Relaxed structures from a DFT study of the reaction Si-O + HF → Si-F + H-O of one molecule with one Si-O bond in organosilicate glass (SiCOH) with CH2 as a quarter of its bridges (modelled as Si32C16O48H32)

They can include metastable forms, forms that only their symmetry keeps from distorting, and reference structures, such as a clean host or a free molecule. Many lattices were held, and may come from another functional. Learned potentials proposed many of the starting structures, and made any amorphous part.

A cell of the film after the reaction (16 C, 1 F, 33 H, 48 O and 32 Si atoms), relaxed in r2SCAN+rVV10:
130
Lattice="11.8382 0.1619 0.2626 0.1612 11.999 0.07 0.2624 0.0721 12.0268" pbc="T T T"
C 9.337 9.111 0.278
O 8.212 3.893 0.444
O 5.03 1.385 0.722
H 9.727 9.984 0.821
H 1.066 0.986 0.903
O 8.345 6.517 0.882
O 2.059 9.841 1.072
H 7.53 11.373 1.172
H 4.139 3.762 1.373
Si 8.448 8.017 1.53
Si 5.857 9.629 1.518
Si 8.137 5.061 1.588
H 7.451 2.37 1.839
O 6.926 8.47 1.917
C 6.724 11.217 1.9
Si 5.681 0.805 2.136
H 1.139 4.884 2.179
O 6.674 4.98 2.282
C 4.128 3.987 2.447
H 10.377 4.805 2.445
O 4.481 9.503 2.352
H 4.003 5.083 2.517
H 2.618 7.335 2.488
Si 2.867 9.668 2.471
C 6.761 2.179 2.669
H 0.286 3.484 2.837
O 2.332 1.699 2.92
C 9.401 4.919 2.938
H 10.47 8.312 2.855
H 7.227 10.999 2.858
C 1.073 4.217 3.049
H 1.137 8.107 3.046
Si 5.876 3.779 3.099
C 9.447 7.996 3.108
C 2.231 8.115 3.16
O 4.596 0.513 3.324
Si 2.655 3.278 3.3
O 2.552 11.023 3.31
H 7.375 1.876 3.52
H 9.252 4.005 3.53
Si 3.015 0.436 3.716
H 9.047 8.773 3.775
Si 9.648 6.405 4.061
Si 0.635 5.202 4.548
O 11.205 6.346 4.566
O 3.037 3.317 4.893
C 6.077 4.059 4.938
Si 2.518 7.595 4.88
H 7.058 4.561 5.007
O 1.904 6.105 4.981
H 6.774 0.643 5.169
H 5.34 4.809 5.269
O 4.087 7.49 5.313
O 8.71 6.393 5.408
C 2.707 0.613 5.515
H 8.178 1.636 5.58
H 1.636 0.412 5.658
O 0.315 4.213 5.804
O 1.743 8.646 5.841
H 9.118 10.798 5.928
C 7.213 1.267 5.96
O 6.602 7.745 6.127
H 3.393 11.819 6.119
Si 3.125 2.285 6.153
Si 6.149 2.764 6.282
Si 5.047 7.947 6.525
O 4.64 2.312 6.734
Si 7.972 7.061 6.688
O 4.673 9.489 6.864
C 9.206 11.033 7.002
H 10.053 11.738 7.07
O 2.076 2.853 7.265
Si 1.01 4.079 7.259
Si 1.049 8.991 7.251
O 8.843 8.225 7.386
O 11.286 9.043 7.354
Si 7.719 12.098 7.431
O 6.879 3.444 7.566
O 1.807 5.437 7.663
O 1.385 10.531 7.654
O 6.355 11.248 7.682
O 7.667 5.94 7.816
O 4.8 7.061 7.845
Si 9.787 9.468 7.823
Si 5.009 10.492 8.099
O 1.636 7.957 8.364
O 3.747 11.465 8.386
O 11.677 4.036 8.621
Si 7.087 4.639 8.605
O 7.848 0.879 8.778
Si 1.84 6.443 8.941
Si 2.191 11.249 8.876
O 1.44 0.722 9.19
O 5.632 5.005 9.247
Si 4.812 6.394 9.312
O 5.208 9.626 9.433
O 9.876 9.676 9.447
H 3.827 2.297 9.563
O 3.261 6.233 9.712
O 8.069 4.15 9.775
Si 11.778 4.405 10.218
C 0.584 5.966 10.171
Si 7.384 0.605 10.291
H 11.517 6.741 10.333
O 7.595 8.879 10.257
H 2.707 9.286 10.262
C 2.043 10.152 10.343
O 5.792 0.324 10.418
H 1.012 9.769 10.355
Si 1.684 1.653 10.545
O 5.522 7.29 10.457
C 3.502 2.109 10.596
F 9.792 2.205 10.644
O 0.852 3.052 10.585
Si 6.014 8.819 10.558
Si 8.863 9.784 10.717
O 10.334 4.529 10.902
O 8.381 11.339 10.939
Si 9 3.584 10.97
H 3.601 3.063 11.13
O 7.568 1.974 11.21
H 0.974 6.124 11.183
Si 4.585 0.854 11.39
H 6.829 2.149 11.824
Si 2.368 11.023 11.914
O 3.916 11.561 11.942
C 1.168 0.554 11.968
H 10.487 8.581 12.047
O 5.728 9.463 11.992
H 11.932 0.513 12.119

A cell of the film after the gas was taken out (16 C, 32 H, 48 O and 32 Si atoms), relaxed in r2SCAN+rVV10:
128
Lattice="11.8382 0.1619 0.2626 0.1612 11.999 0.07 0.2624 0.0721 12.0268" pbc="T T T"
O 8.124 4.08 0.463
H 9.872 10.037 0.734
O 4.825 1.45 0.801
H 1.382 0.972 0.86
O 8.373 6.625 0.929
O 2.365 9.851 0.98
H 7.457 11.534 1.044
H 4.139 3.873 1.373
Si 5.908 9.709 1.529
Si 8.084 5.193 1.647
Si 8.544 8.126 1.556
H 7.308 2.497 1.722
C 6.71 11.35 1.825
O 7.047 8.63 1.946
Si 5.627 0.906 2.126
H 1.127 4.883 2.123
C 4.103 4.078 2.45
O 6.632 5.133 2.359
H 10.331 4.835 2.461
H 3.938 5.166 2.546
H 2.489 7.387 2.468
O 4.593 9.525 2.457
Si 2.975 9.692 2.469
C 6.711 2.298 2.619
H 7.291 11.16 2.744
H 0.271 3.482 2.787
O 2.348 1.723 2.884
H 10.553 8.352 2.941
C 1.052 4.222 2.997
C 9.364 4.98 2.966
H 1.106 8.308 3.044
Si 5.842 3.88 3.119
C 9.514 8.063 3.154
C 2.194 8.196 3.154
Si 2.647 3.302 3.267
O 2.58 11.056 3.251
O 4.617 0.561 3.377
H 7.41 1.999 3.406
H 9.188 4.072 3.558
Si 3.022 0.465 3.695
H 9.116 8.843 3.819
Si 9.651 6.451 4.092
Si 0.633 5.191 4.505
O 11.204 6.352 4.598
O 3.021 3.32 4.865
O 1.917 6.087 4.918
Si 2.477 7.601 4.857
C 6.045 4.126 4.97
H 7.017 4.644 5.039
H 6.907 0.791 5.094
H 5.296 4.86 5.306
O 4.054 7.553 5.255
O 8.693 6.418 5.427
C 2.648 0.616 5.479
H 1.567 0.459 5.589
H 8.255 1.815 5.612
O 0.324 4.157 5.726
H 8.949 10.681 5.839
C 7.293 1.387 5.933
O 1.709 8.558 5.911
Si 3.119 2.27 6.108
O 6.513 7.666 6.129
H 3.298 11.805 6.093
Si 6.136 2.8 6.283
Si 4.976 7.982 6.501
O 4.641 2.256 6.66
Si 7.899 7.044 6.693
O 4.757 9.551 6.82
H 10.014 11.652 6.831
C 9.13 10.995 6.88
O 2.104 2.851 7.242
Si 0.972 4.005 7.198
O 11.181 9.059 7.228
Si 7.593 0.165 7.293
Si 0.926 8.938 7.261
O 8.732 8.223 7.404
O 6.326 11.435 7.623
O 6.75 3.45 7.65
O 1.651 5.403 7.669
O 1.33 10.463 7.661
O 7.574 5.932 7.823
O 4.552 7.173 7.83
Si 9.702 9.468 7.761
Si 5.064 10.561 8.055
O 3.735 11.437 8.326
O 1.309 7.884 8.441
O 11.61 3.823 8.492
Si 6.887 4.704 8.632
O 8.04 0.869 8.7
Si 2.198 11.184 8.838
Si 1.585 6.368 8.976
O 1.463 0.661 9.161
O 5.404 5.106 9.171
Si 4.579 6.49 9.291
H 3.909 2.264 9.408
O 9.831 9.656 9.381
O 5.387 9.763 9.41
O 3.034 6.287 9.735
O 7.789 4.305 9.905
Si 11.652 4.113 10.097
H 11.173 6.484 10.178
H 2.765 9.213 10.19
Si 7.672 0.719 10.264
C 2.124 10.093 10.306
C 12.089 5.905 10.371
O 5.336 7.392 10.402
O 7.616 8.786 10.38
H 1.093 9.73 10.412
O 6.077 0.715 10.484
Si 1.809 1.612 10.476
C 3.592 2.16 10.456
O 0.916 2.971 10.49
Si 6.012 8.85 10.574
O 10.222 3.736 10.715
Si 8.886 9.754 10.707
H 3.652 3.163 10.898
O 8.427 11.311 10.895
Si 8.663 3.547 11.026
O 8.317 1.961 11.079
H 0.522 5.917 11.157
Si 4.717 0.999 11.329
O 4.134 11.571 11.598
Si 2.611 11.011 11.806
H 0.333 0.307 11.937
C 1.408 0.533 11.945
H 10.571 8.583 12.015
O 5.719 9.441 12.033
C 9.709 9.216 12.28

A cell of the film with the gas or its products, at a minimum along the reaction's path (16 C, 1 F, 33 H, 48 O and 32 Si atoms), relaxed in r2SCAN+rVV10:
130
Lattice="11.8382 0.1619 0.2626 0.1612 11.999 0.07 0.2624 0.0721 12.0268" pbc="T T T"
H 0.192 0.271 0.112
O 8.05 4.05 0.436
H 9.802 10.071 0.705
O 4.771 1.433 0.813
H 1.612 1.01 0.889
O 8.348 6.607 0.887
O 2.488 9.863 0.956
H 7.417 11.536 1.021
H 4.093 3.872 1.362
Si 8.535 8.111 1.516
Si 5.902 9.689 1.539
Si 8.047 5.181 1.614
H 7.274 2.483 1.699
C 6.686 11.343 1.815
O 7.049 8.617 1.942
Si 5.594 0.893 2.126
H 1.097 4.878 2.128
O 6.601 5.128 2.336
C 4.07 4.075 2.44
H 10.303 4.825 2.418
H 3.909 5.163 2.54
H 2.452 7.39 2.468
O 4.617 9.504 2.51
Si 3.001 9.689 2.475
C 6.682 2.29 2.599
H 7.286 11.165 2.725
H 0.245 3.476 2.795
O 2.329 1.72 2.897
C 9.336 4.96 2.924
H 10.577 8.258 2.857
C 1.025 4.218 3.002
H 1.091 8.351 3.034
Si 5.812 3.873 3.095
C 9.528 8.028 3.097
C 2.175 8.21 3.147
Si 2.621 3.301 3.27
O 2.576 11.048 3.252
O 4.599 0.558 3.391
H 7.384 1.998 3.386
H 9.164 4.047 3.51
Si 3.002 0.459 3.705
H 9.187 8.842 3.751
Si 9.617 6.428 4.059
Si 0.602 5.187 4.509
O 11.158 6.324 4.596
O 2.997 3.326 4.867
C 6.018 4.109 4.944
O 1.869 6.108 4.917
Si 2.442 7.618 4.858
H 6.994 4.617 5.018
H 6.834 0.751 5.067
H 5.275 4.847 5.288
O 4.019 7.554 5.258
O 8.642 6.404 5.381
C 2.606 0.617 5.483
H 1.522 0.469 5.576
H 8.203 1.761 5.552
O 0.303 4.155 5.735
H 8.868 10.63 5.802
C 7.241 1.35 5.893
O 1.685 8.587 5.91
Si 3.087 2.27 6.107
O 6.483 7.647 6.128
H 3.241 11.809 6.114
Si 6.102 2.776 6.249
Si 4.95 7.978 6.499
O 4.613 2.237 6.644
Si 7.875 7.021 6.67
H 9.964 11.616 6.747
O 4.751 9.549 6.819
C 9.079 10.963 6.83
O 2.092 2.864 7.25
Si 0.955 4.013 7.205
O 11.161 9.066 7.237
Si 7.561 0.143 7.261
Si 0.906 8.962 7.267
O 8.725 8.188 7.376
O 6.723 3.427 7.61
O 1.624 5.42 7.661
Si 9.667 9.456 7.737
O 1.296 10.486 7.676
O 6.304 11.428 7.667
O 7.566 5.901 7.801
O 4.523 7.178 7.832
Si 5.034 10.547 8.07
O 3.706 11.424 8.322
O 1.304 7.902 8.438
O 11.607 3.827 8.513
O 8.04 0.875 8.649
Si 6.853 4.677 8.595
Si 2.169 11.204 8.856
Si 1.568 6.383 8.969
O 5.378 5.095 9.137
O 1.479 0.691 9.187
Si 4.555 6.478 9.283
H 3.862 2.383 9.439
O 5.346 9.74 9.424
O 9.757 9.671 9.354
O 3.012 6.275 9.73
O 7.728 4.233 9.875
Si 11.645 4.133 10.115
Si 7.641 0.733 10.201
H 11.162 6.493 10.183
H 2.683 9.208 10.194
C 2.091 10.119 10.325
C 12.084 5.924 10.374
O 5.305 7.363 10.411
O 7.574 8.743 10.379
O 6.074 0.937 10.451
Si 1.786 1.629 10.518
C 3.549 2.241 10.482
O 0.85 2.962 10.549
H 1.045 9.817 10.471
Si 5.973 8.824 10.586
O 10.189 3.823 10.716
Si 8.818 9.755 10.678
O 8.249 11.283 10.841
F 10.695 0.538 10.907
H 9.975 1.146 11.037
O 8.456 1.911 11.02
H 3.59 3.228 10.959
Si 8.645 3.553 10.999
H 0.523 5.947 11.157
Si 4.695 1.07 11.305
O 4.19 11.591 11.466
Si 2.678 11.034 11.791
C 1.519 0.561 12.018
H 10.549 8.648 11.964
O 5.687 9.409 12.052
C 9.664 9.241 12.248

A cell of the film with the gas or its products, at a minimum along the reaction's path (16 C, 1 F, 33 H, 48 O and 32 Si atoms), relaxed in r2SCAN+rVV10:
130
Lattice="11.8382 0.1619 0.2626 0.1612 11.999 0.07 0.2624 0.0721 12.0268" pbc="T T T"
H 9.099 1.17 0.291
C 9.423 9.174 0.269
O 8.133 4.063 0.449
H 1.42 0.934 0.846
O 4.79 1.422 0.798
H 9.78 10.095 0.756
O 8.391 6.611 0.919
O 2.429 9.82 0.939
F 9.626 0.798 0.993
H 7.45 11.51 1.043
H 4.123 3.864 1.335
Si 5.902 9.683 1.531
Si 8.086 5.181 1.637
Si 8.543 8.115 1.554
H 7.287 2.473 1.688
C 6.696 11.327 1.818
O 7.037 8.599 1.938
Si 5.61 0.882 2.115
H 1.115 4.864 2.091
O 6.622 5.118 2.321
C 4.09 4.066 2.412
Si 2.982 9.67 2.448
H 10.319 4.806 2.468
H 3.923 5.153 2.513
H 2.454 7.373 2.45
O 4.598 9.493 2.473
C 6.695 2.281 2.589
H 7.282 11.152 2.737
O 2.342 1.706 2.849
H 0.262 3.464 2.762
C 1.044 4.204 2.966
C 9.351 4.959 2.966
H 1.09 8.318 3.033
H 10.537 8.348 2.962
Si 5.829 3.866 3.079
C 2.176 8.188 3.136
Si 2.637 3.284 3.231
C 9.499 8.046 3.161
O 2.57 11.04 3.212
O 4.605 0.543 3.371
H 7.405 1.987 3.367
H 9.165 4.051 3.554
Si 3.004 0.446 3.667
H 9.086 8.82 3.823
Si 9.646 6.43 4.093
Si 0.636 5.173 4.476
O 11.207 6.335 4.579
O 3.014 3.299 4.829
Si 2.462 7.592 4.839
C 6.028 4.111 4.929
O 1.922 6.069 4.889
H 6.998 4.632 5.003
H 6.92 0.767 5.075
O 4.037 7.565 5.246
H 5.276 4.842 5.268
C 2.614 0.598 5.448
O 8.711 6.385 5.445
H 1.53 0.458 5.55
H 8.258 1.806 5.583
O 0.331 4.139 5.699
H 8.95 10.687 5.847
C 7.297 1.38 5.907
O 1.675 8.533 5.893
Si 3.11 2.246 6.07
O 6.494 7.569 6.127
H 3.251 11.783 6.067
Si 6.122 2.783 6.236
Si 4.976 7.968 6.489
O 4.636 2.215 6.607
Si 7.899 7.004 6.703
O 4.838 9.549 6.793
C 9.123 10.992 6.891
H 10.02 11.635 6.851
O 2.116 2.841 7.216
Si 0.98 3.99 7.169
Si 0.9 8.918 7.246
O 11.152 9.037 7.226
Si 7.598 0.181 7.287
O 8.692 8.221 7.398
O 6.713 3.449 7.604
O 1.648 5.391 7.646
O 1.311 10.441 7.642
O 6.331 11.469 7.659
O 4.507 7.201 7.828
Si 9.678 9.453 7.764
O 7.609 5.9 7.857
Si 5.081 10.554 8.045
O 3.727 11.399 8.287
O 1.286 7.865 8.426
O 11.62 3.8 8.461
Si 6.854 4.676 8.613
O 8.052 0.916 8.686
Si 2.194 11.156 8.815
Si 1.57 6.35 8.956
O 1.467 0.633 9.144
O 5.377 5.112 9.132
Si 4.553 6.493 9.276
H 3.869 2.301 9.411
O 9.81 9.631 9.385
O 5.399 9.759 9.405
O 3.013 6.273 9.726
O 7.688 4.195 9.908
Si 11.641 4.09 10.065
Si 7.661 0.719 10.235
H 11.166 6.454 10.173
H 2.765 9.178 10.157
C 2.13 10.062 10.28
C 12.086 5.876 10.353
O 5.31 7.385 10.395
O 7.603 8.748 10.395
H 1.099 9.706 10.399
O 6.077 0.819 10.466
Si 1.782 1.579 10.473
C 3.553 2.176 10.456
O 0.847 2.912 10.488
O 10.177 3.767 10.635
Si 5.998 8.835 10.575
Si 8.862 9.735 10.708
O 8.36 11.289 10.849
H 3.591 3.173 10.913
Si 8.647 3.537 11.01
O 8.395 1.906 11.11
H 0.526 5.879 11.138
Si 4.696 1.018 11.309
O 4.151 11.564 11.511
Si 2.638 10.986 11.77
C 1.424 0.491 11.938
H 0.352 0.259 11.975
H 10.591 8.67 12.047
O 5.701 9.424 12.034

A cell of the film after the reaction (16 C, 1 F, 33 H, 48 O and 32 Si atoms), relaxed in r2SCAN+rVV10:
130
Lattice="11.8382 0.1619 0.2626 0.1612 11.999 0.07 0.2624 0.0721 12.0268" pbc="T T T"
O 7.955 4.111 0.317
H 9.731 10.024 0.476
H 1.375 0.986 0.941
O 4.805 1.43 0.945
O 8.301 6.595 0.858
O 2.312 9.898 1.109
H 7.485 11.501 1.089
H 4.231 3.859 1.474
Si 8.561 8.088 1.472
Si 5.946 9.664 1.541
Si 8.062 5.157 1.568
H 7.38 2.455 1.776
C 6.732 11.309 1.861
O 7.112 8.619 1.99
Si 5.682 0.87 2.213
H 1.249 4.829 2.151
H 10.397 4.831 2.208
O 6.697 5.082 2.427
O 4.613 9.453 2.442
H 2.416 7.387 2.486
H 10.738 8.067 2.532
C 4.189 4.037 2.555
Si 3.006 9.675 2.551
C 6.798 2.253 2.684
H 4.027 5.123 2.679
H 0.37 3.413 2.754
C 9.451 4.92 2.761
H 7.315 11.095 2.775
C 9.716 7.969 2.928
O 2.442 1.672 3.019
C 1.129 4.16 3.013
H 1.087 8.367 3.094
Si 5.931 3.83 3.21
C 2.167 8.19 3.196
H 9.34 3.997 3.347
Si 2.728 3.262 3.357
O 2.708 11.01 3.425
O 4.731 0.534 3.513
H 7.508 1.939 3.457
H 9.567 8.823 3.603
Si 3.137 0.433 3.843
Si 9.692 6.389 3.9
Si 0.626 5.106 4.507
O 11.15 6.207 4.613
O 1.864 6.059 4.937
Si 2.448 7.564 4.881
O 3.102 3.336 4.956
C 6.171 4.115 5.062
H 7.164 4.594 5.079
O 8.542 6.469 5.067
H 6.954 0.86 5.234
O 4.031 7.527 5.248
H 5.462 4.904 5.362
C 2.792 0.638 5.628
O 0.332 4.024 5.697
H 1.716 0.46 5.764
H 8.326 1.833 5.781
H 9.001 10.776 5.82
O 6.473 7.901 5.957
O 1.762 8.535 5.973
C 7.355 1.418 6.093
Si 3.213 2.321 6.226
H 3.462 11.85 6.254
Si 6.236 2.851 6.435
Si 7.847 7.154 6.356
Si 4.946 8.062 6.457
O 4.72 2.383 6.835
O 4.669 9.611 6.836
C 9.162 11.002 6.886
H 10.04 11.669 6.911
O 8.837 8.201 7.044
Si 0.931 3.955 7.194
O 11.245 9.123 7.171
O 2.15 2.897 7.323
Si 0.964 8.952 7.297
O 7.438 6.036 7.435
Si 7.792 12.119 7.458
O 1.461 5.434 7.592
Si 9.724 9.411 7.635
O 6.338 11.417 7.649
O 1.404 10.455 7.728
O 6.911 3.513 7.814
O 4.599 7.231 7.802
Si 5.079 10.547 8.106
O 11.584 3.723 8.49
Si 6.961 4.978 8.526
O 1.261 7.886 8.493
O 3.785 11.441 8.473
O 8.094 0.731 8.83
Si 1.49 6.334 8.939
Si 2.234 11.175 8.934
O 5.469 5.209 9.117
O 1.489 0.653 9.237
Si 4.509 6.506 9.242
O 9.732 9.353 9.261
H 7.366 2.684 9.387
O 5.457 9.689 9.404
H 3.937 2.26 9.534
O 2.974 6.155 9.594
O 8.044 5.021 9.735
Si 11.597 4.051 10.09
H 11.096 6.426 10.153
O 7.653 2.606 10.324
C 12.016 5.853 10.35
O 7.533 8.336 10.32
H 2.767 9.207 10.307
Si 7.686 0.477 10.392
C 2.123 10.089 10.404
O 0.865 2.944 10.528
O 5.061 7.4 10.469
Si 8.742 9.421 10.548
H 1.09 9.727 10.49
Si 1.805 1.61 10.555
C 3.602 2.143 10.575
Si 5.977 8.727 10.582
O 8.009 10.849 10.598
O 6.11 0.654 10.694
O 10.134 3.684 10.675
Si 8.549 3.904 10.8
H 3.668 3.14 11.031
H 0.446 5.871 11.136
F 8.753 0.862 11.541
Si 4.725 0.971 11.466
O 4.125 11.546 11.724
H 10.554 8.538 11.914
Si 2.589 11.021 11.907
H 0.317 0.328 12.021
C 1.393 0.548 12.026
O 5.808 9.38 12.035
C 9.646 9.123 12.128
